Relaxed structures from a DFT study of interstitial H at the Σ5 (210)[001] symmetric tilt grain boundary in CsCl-type RuAl

They can include metastable forms and reference structures, such as a clean host or a free molecule. Learned potentials proposed many of the starting structures, and made any amorphous part.

A bicrystal and its third vector (Al102HRu102), relaxed in r2SCAN:
205
Lattice="8.9491 0 0 0 13.3405 0.0041 0 0.0071 23.1226" pbc="T T T"
Al 1.493 8.793 0.239
Al 4.475 8.795 0.24
Al 7.457 8.793 0.239
Ru 0 10.865 0.195
Ru 2.983 10.867 0.194
Ru 5.966 10.867 0.194
Al 1.492 2.016 0.322
Al 4.475 2.016 0.322
Al 7.458 2.016 0.322
Ru 0 4.004 0.524
Ru 2.983 4.005 0.521
Ru 5.966 4.005 0.521
Al 1.491 5.799 1.626
Al 4.475 5.8 1.626
Al 7.459 5.799 1.626
Al 1.491 12.456 1.629
Al 4.475 12.456 1.629
Al 7.459 12.456 1.629
Ru 0 1.164 2.047
Ru 2.983 1.164 2.047
Ru 5.967 1.164 2.047
Ru 0 7.881 1.98
Ru 2.983 7.88 1.981
Ru 5.966 7.88 1.981
Al 1.492 3.217 2.712
Al 4.475 3.217 2.711
Al 7.458 3.217 2.712
Al 1.491 9.858 2.737
Al 4.475 9.856 2.742
Al 7.458 9.858 2.737
Ru 0.001 5.166 3.467
Ru 2.984 5.164 3.465
Ru 5.966 5.164 3.465
Ru 0 11.794 3.461
Ru 2.983 11.795 3.46
Ru 5.967 11.795 3.46
Al 1.491 0.492 4.091
Al 4.475 0.492 4.091
Al 7.458 0.492 4.091
Al 1.49 7.201 4.054
Al 4.475 7.201 4.057
Al 7.459 7.201 4.054
Ru 0 2.487 4.704
Ru 2.984 2.487 4.704
Ru 5.966 2.487 4.704
Ru 0 9.166 4.726
Ru 2.98 9.165 4.726
Ru 5.97 9.165 4.726
Al 1.49 4.458 5.448
Al 4.475 4.458 5.448
Al 7.46 4.458 5.448
Al 1.492 11.109 5.52
Al 4.475 11.11 5.512
Al 7.458 11.109 5.52
Ru 0 6.51 6.053
Ru 2.978 6.507 6.051
Ru 5.971 6.507 6.052
Ru 0.001 13.134 6.074
Ru 2.983 13.134 6.073
Ru 5.967 13.134 6.073
Al 1.491 1.819 6.697
Al 4.475 1.819 6.7
Al 7.459 1.819 6.697
Al 1.484 8.498 6.722
Al 4.475 8.492 6.7
Al 7.465 8.498 6.722
Ru 0 3.8 7.438
Ru 2.979 3.799 7.436
Ru 5.97 3.799 7.436
Ru 0 10.411 7.547
Ru 2.992 10.403 7.545
Ru 5.958 10.403 7.545
Al 1.482 5.83 7.975
Al 4.475 5.822 7.953
Al 7.468 5.83 7.975
Al 1.492 12.482 8.034
Al 4.475 12.49 8.034
Al 7.457 12.482 8.034
Ru 0 1.162 8.724
Ru 2.978 1.166 8.723
Ru 5.972 1.167 8.723
Ru 0 7.784 8.844
Ru 2.997 7.785 8.807
Ru 5.952 7.785 8.807
Al 1.477 3.082 9.462
Al 4.475 3.061 9.454
Al 7.473 3.082 9.462
Al 1.523 9.731 9.659
Al 4.475 9.712 9.7
Al 7.427 9.731 9.659
Ru 2.998 5.153 9.929
Ru 5.953 5.153 9.929
Ru 0.001 5.185 9.966
Ru 2.986 11.85 10.046
Ru 5.964 11.85 10.046
Ru 0 11.836 10.051
Al 1.489 0.549 10.595
Al 7.461 0.549 10.595
Al 4.475 0.554 10.592
H 0 8.068 10.744
Ru 1.623 7.109 10.837
Ru 4.474 7.122 10.789
Ru 7.326 7.109 10.837
Ru 2.982 2.471 11.748
Ru 5.966 2.472 11.748
Ru 0 2.476 11.751
Al 1.497 4.542 11.798
Al 4.475 4.536 11.799
Al 7.453 4.542 11.798
Al 1.499 11.33 11.883
Al 4.474 11.347 11.886
Al 7.45 11.33 11.883
Ru -0.001 9.349 12.109
Ru 2.995 9.359 12.095
Ru 5.953 9.359 12.095
Al 1.49 0.894 13.192
Al 4.474 0.896 13.191
Al 7.458 0.894 13.192
Al 1.503 7.561 13.21
Al 4.475 7.558 13.188
Al 7.446 7.561 13.21
Ru 0 5.465 13.543
Ru 2.981 5.476 13.533
Ru 5.969 5.476 13.533
Ru 0 12.181 13.605
Ru 2.982 12.191 13.613
Ru 5.967 12.191 13.613
Al 1.493 3.495 14.305
Al 4.475 3.499 14.307
Al 7.456 3.495 14.305
Al 1.496 10.137 14.282
Al 4.475 10.141 14.279
Al 7.453 10.137 14.282
Ru 0 1.556 15.024
Ru 2.983 1.558 15.024
Ru 5.966 1.558 15.024
Ru 0 8.187 15.035
Ru 2.989 8.19 15.041
Ru 5.96 8.19 15.041
Al 4.475 6.148 15.614
Al 1.491 6.151 15.62
Al 7.459 6.151 15.62
Al 1.49 12.86 15.655
Al 4.475 12.862 15.656
Al 7.459 12.86 15.655
Ru 0.001 4.187 16.289
Ru 2.983 4.188 16.289
Ru 5.967 4.188 16.289
Ru 0 10.867 16.272
Ru 2.983 10.868 16.273
Ru 5.966 10.868 16.273
Al 1.491 8.896 17.017
Al 4.475 8.899 17.023
Al 7.459 8.897 17.017
Al 1.492 2.245 17.084
Al 4.475 2.245 17.084
Al 7.458 2.246 17.084
Ru 0 0.222 17.639
Ru 2.982 0.221 17.639
Ru 5.967 0.221 17.639
Ru 0.001 6.847 17.619
Ru 2.984 6.846 17.616
Ru 5.966 6.846 17.616
Al 1.492 4.858 18.273
Al 4.475 4.858 18.273
Al 7.459 4.858 18.273
Al 1.491 11.535 18.265
Al 4.475 11.536 18.266
Al 7.458 11.535 18.265
Ru 0 9.553 19.007
Ru 2.982 9.554 19.007
Ru 5.968 9.554 19.007
Ru 0.001 2.953 19.117
Ru 2.984 2.952 19.118
Ru 5.967 2.952 19.118
Al 1.492 7.526 19.533
Al 4.475 7.527 19.532
Al 7.457 7.526 19.533
Al 1.491 0.869 19.6
Al 4.475 0.868 19.6
Al 7.458 0.869 19.6
Ru 0 12.187 20.29
Ru 2.983 12.187 20.29
Ru 5.967 12.187 20.29
Ru 0 5.564 20.379
Ru 2.984 5.565 20.378
Ru 5.966 5.565 20.378
Al 1.491 10.275 21.029
Al 4.475 10.275 21.028
Al 7.458 10.275 21.029
Al 1.492 3.643 21.254
Al 4.475 3.643 21.254
Al 7.458 3.643 21.254
Ru 0 8.177 21.51
Ru 2.984 8.178 21.51
Ru 5.965 8.178 21.51
Ru 0 1.512 21.611
Ru 2.983 1.511 21.611
Ru 5.966 1.511 21.611
Al 1.492 12.806 22.157
Al 4.475 12.805 22.157
Al 7.458 12.806 22.157
Ru 1.494 6.213 22.356
Ru 4.475 6.213 22.356
Ru 7.456 6.213 22.356

A bicrystal and its third vector (Al34HRu34), relaxed in r2SCAN:
69
Lattice="2.983 0 0 0 13.3405 0.0085 0 0.0146 23.1487" pbc="T T T"
Al 1.492 8.799 0.245
Ru 0.001 10.871 0.189
Al 1.492 2.019 0.323
Ru 0.001 4.009 0.526
Al 1.492 5.8 1.631
Al 1.492 12.456 1.625
Ru 0.001 1.165 2.046
Ru 0.001 7.88 1.984
Al 1.492 3.217 2.714
Al 1.492 9.854 2.749
Ru 0.001 5.165 3.472
Ru 0.001 11.795 3.454
Al 1.492 0.491 4.091
Al 1.492 7.2 4.062
Ru 0.001 2.487 4.706
Ru 0.001 9.161 4.734
Al 1.492 4.458 5.454
Al 1.492 11.114 5.503
Ru 0.001 6.509 6.062
Ru 0.001 13.137 6.074
Al 1.492 1.818 6.701
Al 1.492 8.493 6.735
Ru 0.001 3.795 7.441
Ru 0.001 10.418 7.519
Al 1.492 5.824 7.979
Al 1.492 12.478 8.038
Ru 0.001 1.156 8.726
Ru 0.001 7.772 8.844
Al 1.492 3.062 9.46
Al 1.492 9.78 9.597
Ru 0.001 5.137 9.946
Ru 0.001 11.851 10.063
Al 1.492 0.55 10.604
H 0.001 8.239 10.717
Ru 1.492 7.049 10.89
Ru 0.001 2.462 11.747
Al 1.492 4.518 11.816
Al 1.492 11.344 11.899
Ru 0.001 9.386 12.158
Al 1.492 0.909 13.21
Al 1.492 7.581 13.247
Ru 0.001 5.482 13.551
Ru 0.001 12.204 13.628
Al 1.492 3.517 14.343
Al 1.492 10.159 14.312
Ru 0.001 1.573 15.044
Ru 0.001 8.206 15.078
Al 1.492 6.163 15.644
Al 1.492 12.876 15.675
Ru 0.001 4.206 16.319
Ru 0.001 10.887 16.303
Al 1.492 2.262 17.107
Al 1.492 8.917 17.053
Ru 0.001 6.864 17.647
Ru 0.001 0.24 17.662
Al 1.492 4.876 18.303
Al 1.492 11.554 18.293
Ru 0.001 9.572 19.038
Ru 0.001 2.97 19.142
Al 1.492 0.886 19.624
Al 1.492 7.544 19.564
Ru 0.001 12.206 20.315
Ru 0.001 5.582 20.409
Al 1.492 10.294 21.058
Al 1.492 3.66 21.279
Ru 0.001 8.195 21.542
Ru 0.001 1.53 21.637
Al 1.492 12.825 22.182
Ru 1.492 6.23 22.386
